Relaxed structures: P4/mmm FePt(001) on Pm-3m BaSnO3(100)

5 cells of FePt(001) on 2 of BaSnO3(100), with [2-10] along [011]; the film is strained by −4.4% and −4.4% in the plane and +4.8% along its normal. The learned potential PET-MAD placed the film on the substrate, for up to three pairs of terminations. DFT then relaxed up to 6 Å on each side of the interface, with the rest of the substrate held and the rest of the film rigid, and the same atoms of each slab alone.

The interface (10 Ba, 20 Fe, 30 O, 20 Pt and 10 Sn atoms), relaxed in r2SCAN+rVV10:
90
Lattice="4.1233 4.1233 0 -4.1233 4.1233 0 0 0 48" pbc="T T F"
O 2.059 2.06 6.745
O 2.059 6.183 6.745
Ba -4.122 4.122 6.869
Ba 0.001 4.122 6.869
O 0 2.06 8.806
O -2.061 4.122 8.806
O 2.062 4.122 8.806
Sn -2.063 6.183 8.784
O 0 6.183 8.806
Sn 2.061 6.183 8.784
O -2.063 2.062 10.855
O 2.061 2.062 10.855
Ba -0.003 4.12 10.884
Ba 4.121 4.12 10.884
Sn -2.062 2.062 12.918
O 0 2.062 12.918
Sn 2.062 2.062 12.918
O -2.062 4.123 12.918
O 2.062 4.123 12.918
O 0 6.185 12.918
Ba 0 0 14.98
O -2.062 2.062 14.98
O 2.062 2.062 14.98
Ba 0 4.123 14.98
Sn -2.062 2.062 17.042
O 0 2.062 17.042
Sn 2.062 2.062 17.042
O -2.062 4.123 17.042
O 2.062 4.123 17.042
O 0 6.185 17.042
Ba 0 0 19.103
O -2.062 2.062 19.103
O 2.062 2.062 19.103
Ba 0 4.123 19.103
O 0 2.069 21.067
Sn -2.055 2.068 21.167
Sn 2.057 2.062 21.16
O -2.062 4.126 21.192
O 2.062 4.128 21.199
O 0.001 6.193 21.213
Ba -0.019 0.053 23.169
O -1.876 2.06 23.248
O 1.881 2.06 23.227
Ba 0.022 4.085 23.191
O 0.012 6.254 24.693
Sn -1.978 6.138 25.304
Sn 1.959 6.163 25.342
O -0.041 2.198 25.403
O 1.96 4.084 25.725
O -3.559 4.292 27.109
Fe -0.216 2.075 27.451
Fe 0.693 4.418 27.483
Fe 3.016 3.475 27.642
Fe -1.787 5.108 27.693
Fe -2.651 2.73 27.814
Pt 1.459 2.693 29.525
Pt 2.328 5.165 29.529
Pt -0.977 3.536 29.598
Pt -0.169 6.01 29.577
Pt -3.463 4.362 29.833
Fe 0.675 4.364 31.538
Fe -0.188 1.918 31.579
Fe -2.617 2.674 31.57
Fe 3.091 3.508 31.566
Fe -1.781 5.203 31.574
Pt 1.485 2.709 33.506
Pt -0.989 3.534 33.506
Pt -3.463 4.359 33.506
Pt 2.309 5.183 33.506
Pt -0.164 6.008 33.506
Fe -0.164 1.885 35.45
Fe -2.639 2.709 35.45
Fe 3.134 3.534 35.45
Fe 0.66 4.359 35.45
Fe -1.814 5.183 35.45
Pt 1.485 2.709 37.394
Pt -0.989 3.534 37.394
Pt -3.463 4.359 37.394
Pt 2.309 5.183 37.394
Pt -0.164 6.008 37.394
Fe -0.164 1.885 39.338
Fe -2.639 2.709 39.338
Fe 3.134 3.534 39.338
Fe 0.66 4.359 39.338
Fe -1.814 5.183 39.338
Pt 1.485 2.709 41.282
Pt -0.989 3.534 41.282
Pt -3.463 4.359 41.282
Pt 2.309 5.183 41.282
Pt -0.164 6.008 41.282

The strained slab of P4/mmm FePt(001) alone (20 Fe and 20 Pt atoms), relaxed in r2SCAN+rVV10:
40
Lattice="4.1233 4.1233 0 -4.1233 4.1233 0 0 0 26.88" pbc="T T F"
Fe -0.171 1.978 6.653
Fe -2.645 2.803 6.653
Fe 3.128 3.627 6.653
Fe 0.654 4.452 6.653
Fe -1.82 5.277 6.653
Pt 1.478 2.803 8.571
Pt -0.996 3.627 8.571
Pt -3.47 4.452 8.571
Pt 2.303 5.277 8.571
Pt -0.171 6.101 8.571
Fe -0.171 1.978 10.528
Fe -2.645 2.803 10.528
Fe 3.128 3.627 10.528
Fe 0.654 4.452 10.528
Fe -1.82 5.277 10.528
Pt 1.478 2.803 12.468
Pt -0.996 3.627 12.468
Pt -3.47 4.452 12.468
Pt 2.303 5.277 12.468
Pt -0.171 6.101 12.468
Fe -0.171 1.978 14.412
Fe -2.645 2.803 14.412
Fe 3.128 3.627 14.412
Fe 0.654 4.452 14.412
Fe -1.82 5.277 14.412
Pt 1.478 2.803 16.356
Pt -0.996 3.627 16.356
Pt -3.47 4.452 16.356
Pt 2.303 5.277 16.356
Pt -0.171 6.101 16.356
Fe -0.171 1.978 18.3
Fe -2.645 2.803 18.3
Fe 3.128 3.627 18.3
Fe 0.654 4.452 18.3
Fe -1.82 5.277 18.3
Pt 1.478 2.803 20.244
Pt -0.996 3.627 20.244
Pt -3.47 4.452 20.244
Pt 2.303 5.277 20.244
Pt -0.171 6.101 20.244
